Relaxed crystal structures

BaSnS2 (Cc), relaxed in r2SCAN+rVV10:
{"group": "Cc", "cell": {"a": 12.867, "b": 6.284, "c": 6.205, "beta": 110.07}, "sites": [["Ba", "4a", 0.243, 0.2403, 0.692], ["Sn", "4a", -0.0118, 0.2314, -0.0186], ["S", "4a", 0.9824, 0.1726, 0.5621], ["S", "4a", 0.1968, 0.2615, 0.1569]]}

HgSnS3 (C2221), relaxed in r2SCAN+rVV10:
{"group": "C222_1", "cell": {"a": 15.764, "b": 5.79, "c": 5.76}, "sites": [["Hg", "4a", 0.7575, 0, 0], ["Sn", "4a", 0.0781, 0, 0], ["S", "4b", 0, 0.7423, 0.25], ["S", "8c", 0.1529, 0.2651, 0.2497]]}

LiAgSnS3 (Cc), relaxed in r2SCAN+rVV10:
{"group": "Cc", "cell": {"a": 6.827, "b": 12.292, "c": 6.769, "beta": 106.28}, "sites": [["Sn", "4a", 0, 0.0858, 0], ["Ag", "4a", -0.0334, 0.4049, -0.013], ["Li", "4a", -0.0149, 0.7494, -0.023], ["S", "4a", 0.3595, 0.0879, 0.0936], ["S", "4a", 0.3659, 0.4179, 0.1193], ["S", "4a", 0.3449, 0.7346, 0.1167]]}

SnPSeS2 (Pc), relaxed in r2SCAN+rVV10:
{"group": "Pn", "cell": {"a": 9.731, "b": 7.462, "c": 6.686, "beta": 90.77}, "sites": [["Sn", "2a", 0.273, 0.1156, 0.959], ["Sn", "2a", 0.7872, 0.3668, 0.0145], ["P", "2a", 0.0506, 0.1467, 0.4053], ["P", "2a", 0.9201, 0.3659, 0.5269], ["S", "2a", 0.2408, 0.2439, 0.3624], ["S", "2a", 0.7348, 0.2522, 0.5768], ["S", "2a", 0.9461, 0.0627, 0.1552], ["Se", "2a", 0.0229, 0.4642, 0.7993], ["Se", "2a", 0.0374, 0.9348, 0.6303], ["S", "2a", 0.9262, 0.5549, 0.3077]]}
